Relaxed structures: P63/mmc ZrNi3(10-10) on Pmmn CuTe(001)

4 cells of ZrNi3(10-10) on 7 of CuTe(001), with [0001] along [120]; the film is strained by +0.9% and −1.3% in the plane and +0.3% along its normal. The learned potential PET-MAD placed the film on the substrate, for up to three pairs of terminations. DFT then relaxed up to 6 Å on each side of the interface, with the rest of the substrate held and the rest of the film rigid, and the same atoms of each slab alone.

The interface (28 Cu, 72 Ni, 28 Te and 24 Zr atoms), relaxed in r2SCAN+rVV10:
152
Lattice="3.1949 7.9688 0 -9.5846 3.9844 0 0 0 38.4" pbc="T T F"
Te -7.989 3.971 6.773
Te -4.795 3.971 6.773
Te -1.6 3.971 6.773
Te -7.989 7.956 6.773
Te -4.795 7.956 6.773
Te -1.6 7.956 6.773
Te 1.595 7.956 6.773
Cu -1.596 1.978 8.436
Cu -7.986 5.963 8.436
Cu -4.791 5.963 8.436
Cu -1.596 5.963 8.436
Cu 1.599 5.963 8.436
Cu -4.791 9.947 8.436
Cu -1.596 9.947 8.436
Cu -6.384 3.976 8.954
Cu -3.189 3.976 8.954
Cu 0.006 3.976 8.954
Cu -6.384 7.96 8.954
Cu -3.189 7.96 8.954
Cu 0.006 7.96 8.954
Cu -6.384 11.945 8.954
Te -3.198 1.985 10.608
Te -0.003 1.985 10.608
Te -6.393 5.969 10.608
Te -3.198 5.969 10.608
Te -0.003 5.969 10.608
Te -6.393 9.953 10.608
Te -3.198 9.953 10.608
Te -4.817 4.099 13.613
Te -1.578 7.902 13.582
Te -1.708 3.94 13.659
Te -7.93 7.944 13.719
Te -4.613 8.004 13.749
Te 1.566 7.952 13.702
Te -7.922 3.99 13.79
Cu -1.726 9.972 15.074
Cu -1.785 1.969 15.264
Cu -1.724 5.9 15.252
Cu 1.608 5.978 15.261
Cu -7.891 6.005 15.361
Cu -4.693 6.043 15.388
Cu -4.434 9.969 15.377
Cu -0.051 3.96 15.697
Cu 0.002 0.053 15.795
Cu -3.404 3.944 15.798
Cu -0.204 7.903 15.809
Cu -6.264 8.024 15.757
Cu -6.227 4.044 15.888
Cu -2.952 7.974 15.931
Te -3.354 1.977 17.437
Te -0.189 2.07 17.442
Te -6.316 9.973 17.418
Te 0.137 5.844 17.465
Te -6.401 6.009 17.586
Te -3.127 5.985 17.599
Te -3.252 9.99 18.091
Ni -4.448 3.442 19.442
Ni -1.881 2.484 19.453
Ni -6.807 4.371 19.49
Ni 1.833 5.517 19.458
Ni -2.831 7.625 19.504
Ni -5.193 8.549 19.451
Ni 0.431 1.474 19.682
Ni -0.479 6.54 19.683
Ni -4.815 5.994 19.845
Ni -0.025 4.003 20.265
Zr -2.448 4.982 20.323
Zr -7.183 7.001 20.317
Ni 1.571 7.986 20.285
Zr -0.791 9.031 20.341
Zr -5.648 10.934 20.332
Ni -3.218 9.98 20.497
Zr -0.826 2.004 21.847
Zr -5.578 4.093 21.78
Zr 0.776 6.004 21.848
Zr -4.057 7.902 21.786
Ni -3.21 3.014 21.926
Ni -8.008 4.99 21.908
Ni -1.625 7.003 21.909
Ni -6.425 8.977 21.922
Ni 1.248 3.478 22.646
Ni -1.296 4.528 22.645
Ni -1.967 9.469 22.645
Ni -4.473 10.495 22.642
Ni -3.508 5.457 22.669
Ni -6.127 6.536 22.669
Ni 2.872 7.449 22.665
Ni 0.275 8.528 22.666
Ni -6.886 4.528 24.048
Ni -2.746 7.465 24.049
Ni 0.465 1.479 24.059
Ni -2.103 2.543 24.063
Ni -4.342 3.482 24.051
Ni 2.055 5.467 24.063
Ni -0.513 6.529 24.06
Ni -5.292 8.513 24.051
Ni -2.421 5 24.777
Ni -7.213 6.992 24.777
Ni -0.823 8.984 24.777
Ni -5.615 10.977 24.777
Zr -0.024 4.005 24.881
Zr -4.816 5.998 24.881
Zr 1.574 7.99 24.881
Zr -3.219 9.982 24.881
Zr -3.22 3.008 26.392
Zr -8.012 5 26.392
Zr -1.622 6.992 26.392
Zr -6.415 8.984 26.392
Ni -0.823 2.013 26.495
Ni -5.616 4.005 26.495
Ni 0.774 5.998 26.495
Ni -4.018 7.99 26.495
Ni 1.098 3.535 27.201
Ni -1.148 4.474 27.201
Ni -3.694 5.527 27.201
Ni -5.94 6.466 27.201
Ni 2.696 7.52 27.201
Ni 0.449 8.459 27.201
Ni -2.097 9.512 27.201
Ni -4.343 10.451 27.201
Ni 0.29 1.547 28.615
Ni -1.937 2.479 28.615
Ni -4.502 3.539 28.615
Ni -6.73 4.471 28.615
Ni 1.888 5.532 28.615
Ni -0.34 6.463 28.615
Ni -2.905 7.524 28.615
Ni -5.132 8.456 28.615
Ni -0.025 4.005 29.316
Ni -4.817 5.998 29.316
Ni 1.573 7.99 29.316
Ni -3.22 9.982 29.316
Zr -2.421 5.002 29.455
Zr -7.213 6.994 29.455
Zr -0.823 8.986 29.455
Zr -5.615 10.979 29.455
Zr -0.824 2.012 30.943
Zr -5.616 4.004 30.943
Zr 0.773 5.996 30.943
Zr -4.019 7.988 30.943
Ni -3.219 3.01 31.034
Ni -8.011 5.002 31.034
Ni -1.621 6.994 31.034
Ni -6.414 8.986 31.034
Ni 1.242 3.478 31.652
Ni -1.292 4.529 31.651
Ni -3.551 5.47 31.652
Ni -6.085 6.521 31.651
Ni 2.839 7.463 31.652
Ni 0.305 8.513 31.651
Ni -1.953 9.455 31.652
Ni -4.487 10.505 31.651

The strained slab of P63/mmc ZrNi3(10-10) alone (72 Ni and 24 Zr atoms), relaxed in r2SCAN+rVV10:
96
Lattice="3.1949 7.9688 0 -9.5846 3.9844 0 0 0 25.6" pbc="T T F"
Ni 0.327 1.537 6.739
Ni -1.95 2.487 6.739
Ni -4.465 3.529 6.739
Ni -6.743 4.479 6.739
Ni 1.924 5.522 6.739
Ni -0.353 6.471 6.739
Ni -2.868 7.514 6.739
Ni -5.145 8.463 6.739
Ni -0.013 4.004 7.293
Ni -4.805 5.997 7.293
Ni 1.584 7.989 7.293
Ni -3.208 9.981 7.293
Zr -2.409 5 7.518
Zr -7.201 6.992 7.518
Zr -0.812 8.985 7.518
Zr -5.604 10.977 7.518
Zr -0.812 2.012 8.944
Zr -5.604 4.004 8.944
Zr 0.786 5.996 8.944
Zr -4.006 7.989 8.944
Ni -3.208 3.008 9.105
Ni -8 5 9.105
Ni -1.61 6.992 9.105
Ni -6.403 8.985 9.105
Ni 1.264 3.475 9.825
Ni -1.29 4.533 9.825
Ni -3.528 5.467 9.825
Ni -6.082 6.526 9.825
Ni 2.862 7.46 9.825
Ni 0.307 8.518 9.825
Ni -1.931 9.452 9.825
Ni -4.485 10.51 9.825
Ni 0.463 1.484 11.222
Ni -2.087 2.539 11.222
Ni -4.329 3.477 11.222
Ni -6.879 4.532 11.222
Ni 2.061 5.469 11.222
Ni -0.489 6.524 11.222
Ni -2.732 7.461 11.222
Ni -5.282 8.516 11.222
Ni -2.409 4.999 11.94
Ni -7.202 6.991 11.94
Ni -0.812 8.984 11.94
Ni -5.604 10.976 11.94
Zr -0.012 4.005 12.044
Zr -4.805 5.997 12.044
Zr 1.585 7.989 12.044
Zr -3.207 9.981 12.044
Zr -3.208 3.007 13.556
Zr -8.001 4.999 13.556
Zr -1.611 6.992 13.556
Zr -6.403 8.984 13.556
Ni -0.812 2.013 13.659
Ni -5.604 4.005 13.659
Ni 0.785 5.997 13.659
Ni -4.007 7.989 13.659
Ni 1.11 3.534 14.364
Ni -1.137 4.473 14.364
Ni -3.683 5.527 14.364
Ni -5.929 6.466 14.364
Ni 2.707 7.519 14.364
Ni 0.461 8.458 14.364
Ni -2.085 9.511 14.364
Ni -4.332 10.45 14.364
Ni 0.301 1.547 15.778
Ni -1.926 2.478 15.778
Ni -4.491 3.539 15.778
Ni -6.718 4.47 15.778
Ni 1.899 5.531 15.778
Ni -0.329 6.463 15.778
Ni -2.893 7.523 15.778
Ni -5.121 8.455 15.778
Ni -0.014 4.005 16.479
Ni -4.806 5.997 16.479
Ni 1.584 7.989 16.479
Ni -3.208 9.981 16.479
Zr -2.409 5.001 16.619
Zr -7.201 6.994 16.619
Zr -0.812 8.986 16.619
Zr -5.604 10.978 16.619
Zr -0.813 2.011 18.106
Zr -5.605 4.003 18.106
Zr 0.785 5.995 18.106
Zr -4.008 7.988 18.106
Ni -3.207 3.009 18.197
Ni -8 5.001 18.197
Ni -1.61 6.993 18.197
Ni -6.402 8.986 18.197
Ni 1.253 3.477 18.816
Ni -1.281 4.528 18.814
Ni -3.539 5.47 18.816
Ni -6.073 6.52 18.814
Ni 2.85 7.462 18.816
Ni 0.316 8.512 18.814
Ni -1.942 9.454 18.816
Ni -4.476 10.505 18.814

The interface (28 Cu, 72 Ni, 28 Te and 24 Zr atoms), relaxed in r2SCAN+rVV10:
152
Lattice="3.1949 7.9688 0 -9.5846 3.9844 0 0 0 38.4" pbc="T T F"
Te -7.989 3.971 6.69
Te -4.795 3.971 6.69
Te -1.6 3.971 6.69
Te -7.989 7.956 6.69
Te -4.795 7.956 6.69
Te -1.6 7.956 6.69
Te 1.595 7.956 6.69
Cu -1.596 1.978 8.353
Cu -7.986 5.963 8.353
Cu -4.791 5.963 8.353
Cu -1.596 5.963 8.353
Cu 1.599 5.963 8.353
Cu -4.791 9.947 8.353
Cu -1.596 9.947 8.353
Cu -6.384 3.976 8.872
Cu -3.189 3.976 8.872
Cu 0.006 3.976 8.872
Cu -6.384 7.96 8.872
Cu -3.189 7.96 8.872
Cu 0.006 7.96 8.872
Cu -6.384 11.945 8.872
Te -3.198 1.985 10.525
Te -0.003 1.985 10.525
Te -6.393 5.969 10.525
Te -3.198 5.969 10.525
Te -0.003 5.969 10.525
Te -6.393 9.953 10.525
Te -3.198 9.953 10.525
Te -4.668 7.903 13.361
Te -7.913 4.083 13.514
Te -7.784 7.963 13.489
Te -4.935 3.876 13.628
Te -1.645 8.002 13.563
Te -1.665 3.792 13.853
Te 1.696 8.21 14.051
Cu -4.878 9.916 14.948
Cu -4.646 5.92 15.03
Cu 2.076 5.923 15.094
Cu -1.791 5.976 15.134
Cu -8.072 6.024 15.242
Cu -2.042 10 15.343
Cu 0.233 4.104 15.537
Cu -6.163 7.846 15.543
Cu -3.283 7.868 15.715
Cu -0.293 8.299 15.725
Cu -3.28 3.96 15.82
Cu -1.242 2.073 15.923
Cu -9.288 3.928 15.912
Cu -6.691 4.02 15.87
Te 0.175 6.151 16.935
Te -3.879 9.774 17.334
Te -6.054 6.073 17.371
Te -3.572 2.146 17.536
Te -3.005 5.99 17.635
Te 0.436 2.701 18.027
Te -6.651 11.003 18.417
Zr -6.547 3.855 19.614
Zr -4.964 7.87 19.642
Zr -1.826 1.866 19.78
Ni -8.943 4.884 19.844
Zr -0.234 5.843 19.753
Ni -4.221 2.832 19.915
Ni -2.612 6.814 19.936
Ni -7.345 8.894 19.889
Ni 0.323 3.368 20.527
Ni -4.518 5.31 20.547
Ni -7.044 6.409 20.528
Ni -2.917 9.306 20.528
Ni -2.309 4.385 20.579
Ni 1.835 7.319 20.607
Ni -0.72 8.361 20.566
Ni -5.463 10.379 20.577
Ni -5.337 3.35 21.93
Ni -7.835 4.394 21.92
Ni -3.745 7.34 21.945
Ni -6.236 8.381 21.943
Ni -0.51 1.36 21.968
Ni -3.074 2.396 21.976
Ni 1.079 5.341 21.973
Ni -1.477 6.379 21.985
Zr -0.999 3.872 22.744
Ni -3.401 4.866 22.699
Zr -5.788 5.864 22.72
Ni -8.179 6.865 22.673
Ni -1.808 8.858 22.683
Zr -4.178 9.849 22.746
Ni -6.587 10.858 22.698
Zr 0.575 7.865 22.77
Zr -4.199 2.878 24.288
Zr -8.976 4.872 24.284
Zr -2.604 6.862 24.288
Zr -7.381 8.853 24.283
Ni -1.795 1.884 24.395
Ni -6.587 3.875 24.383
Ni -0.201 5.863 24.393
Ni -4.992 7.858 24.383
Ni 0.126 3.408 25.096
Ni -2.121 4.34 25.096
Ni -4.667 5.4 25.096
Ni -6.913 6.332 25.096
Ni 1.723 7.392 25.096
Ni -0.523 8.325 25.096
Ni -3.069 9.384 25.096
Ni -5.316 10.317 25.096
Ni -0.674 1.417 26.51
Ni -2.919 2.349 26.511
Ni -5.467 3.409 26.51
Ni -7.711 4.342 26.511
Ni 0.923 5.402 26.51
Ni -1.321 6.334 26.511
Ni -3.869 7.394 26.51
Ni -6.114 8.326 26.511
Ni -0.997 3.875 27.219
Ni -5.79 5.868 27.219
Ni 0.6 7.86 27.219
Ni -4.192 9.852 27.219
Zr -3.393 4.871 27.3
Zr -8.186 6.864 27.3
Zr -1.796 8.856 27.3
Zr -6.588 10.848 27.3
Zr -1.797 1.884 28.875
Ni -4.193 2.88 28.903
Zr -6.589 3.876 28.875
Ni -8.986 4.872 28.903
Zr -0.2 5.868 28.875
Ni -2.596 6.864 28.903
Zr -4.992 7.861 28.875
Ni -7.388 8.857 28.903
Ni 0.251 3.362 29.607
Ni -2.245 4.391 29.606
Ni -4.542 5.355 29.607
Ni -7.037 6.383 29.606
Ni 1.848 7.347 29.607
Ni -0.648 8.375 29.606
Ni -2.944 9.339 29.607
Ni -5.44 10.367 29.606
Ni -0.5 1.348 31.08
Ni -3.091 2.424 31.08
Ni -5.293 3.34 31.08
Ni -7.883 4.417 31.08
Ni 1.097 5.333 31.08
Ni -1.493 6.409 31.08
Ni -3.695 7.325 31.08
Ni -6.285 8.401 31.08
Ni -3.392 4.875 31.625
Ni -8.184 6.868 31.625
Ni -1.795 8.86 31.625
Ni -6.587 10.852 31.625
Zr -0.997 3.88 31.805
Zr -5.789 5.872 31.805
Zr 0.601 7.865 31.805
Zr -4.192 9.857 31.805

The strained slab of P63/mmc ZrNi3(10-10) alone (72 Ni and 24 Zr atoms), relaxed in r2SCAN+rVV10:
96
Lattice="3.1949 7.9688 0 -9.5846 3.9844 0 0 0 25.6" pbc="T T F"
Zr -1.767 1.873 6.783
Zr -6.559 3.866 6.783
Zr -0.169 5.858 6.783
Zr -4.962 7.851 6.783
Ni -4.163 2.869 6.985
Ni -8.955 4.861 6.985
Ni -2.565 6.854 6.985
Ni -7.358 8.846 6.985
Ni 0.325 3.328 7.519
Ni -2.261 4.402 7.518
Ni -4.468 5.32 7.519
Ni -7.054 6.395 7.519
Ni 1.922 7.312 7.519
Ni -0.664 8.387 7.518
Ni -2.87 9.304 7.519
Ni -5.456 10.379 7.519
Ni -0.517 1.357 8.992
Ni -3.017 2.387 8.992
Ni -5.31 3.349 8.992
Ni -7.81 4.379 8.992
Ni 1.08 5.341 8.992
Ni -1.42 6.372 8.992
Ni -3.712 7.334 8.992
Ni -6.212 8.364 8.992
Zr -0.969 3.864 9.727
Ni -3.365 4.86 9.687
Zr -5.761 5.856 9.727
Ni -8.157 6.852 9.687
Zr 0.629 7.849 9.727
Ni -1.767 8.845 9.687
Zr -4.163 9.841 9.727
Ni -6.56 10.837 9.687
Zr -4.163 2.868 11.294
Zr -8.956 4.86 11.294
Zr -2.566 6.852 11.294
Zr -7.358 8.844 11.294
Ni -1.767 1.872 11.386
Ni -6.56 3.864 11.386
Ni -0.17 5.856 11.386
Ni -4.962 7.848 11.386
Ni 0.155 3.397 12.094
Ni -2.091 4.33 12.094
Ni -4.638 5.389 12.094
Ni -6.884 6.322 12.094
Ni 1.752 7.382 12.094
Ni -0.494 8.314 12.094
Ni -3.04 9.374 12.094
Ni -5.286 10.306 12.094
Ni -0.645 1.407 13.508
Ni -2.89 2.339 13.509
Ni -5.437 3.399 13.508
Ni -7.682 4.331 13.509
Ni 0.952 5.391 13.508
Ni -1.292 6.323 13.509
Ni -3.84 7.383 13.508
Ni -6.085 8.315 13.509
Ni -0.968 3.865 14.217
Ni -5.761 5.857 14.217
Ni 0.629 7.849 14.217
Ni -4.163 9.841 14.217
Zr -3.364 4.861 14.298
Zr -8.157 6.853 14.298
Zr -1.767 8.845 14.298
Zr -6.559 10.838 14.298
Zr -1.768 1.873 15.872
Ni -4.164 2.869 15.901
Zr -6.56 3.865 15.872
Ni -8.956 4.862 15.901
Zr -0.17 5.858 15.872
Ni -2.567 6.854 15.901
Zr -4.963 7.85 15.872
Ni -7.359 8.846 15.901
Ni 0.28 3.352 16.605
Ni -2.216 4.38 16.603
Ni -4.513 5.344 16.605
Ni -7.008 6.372 16.603
Ni 1.877 7.336 16.605
Ni -0.618 8.364 16.603
Ni -2.915 9.329 16.605
Ni -5.411 10.357 16.603
Ni -0.471 1.338 18.078
Ni -3.061 2.414 18.078
Ni -5.264 3.33 18.078
Ni -7.854 4.406 18.078
Ni 1.126 5.322 18.078
Ni -1.464 6.398 18.078
Ni -3.666 7.314 18.078
Ni -6.256 8.39 18.078
Ni -3.363 4.865 18.623
Ni -8.155 6.857 18.623
Ni -1.765 8.849 18.623
Ni -6.558 10.841 18.623
Zr -0.968 3.87 18.803
Zr -5.76 5.862 18.803
Zr 0.63 7.854 18.803
Zr -4.162 9.846 18.803
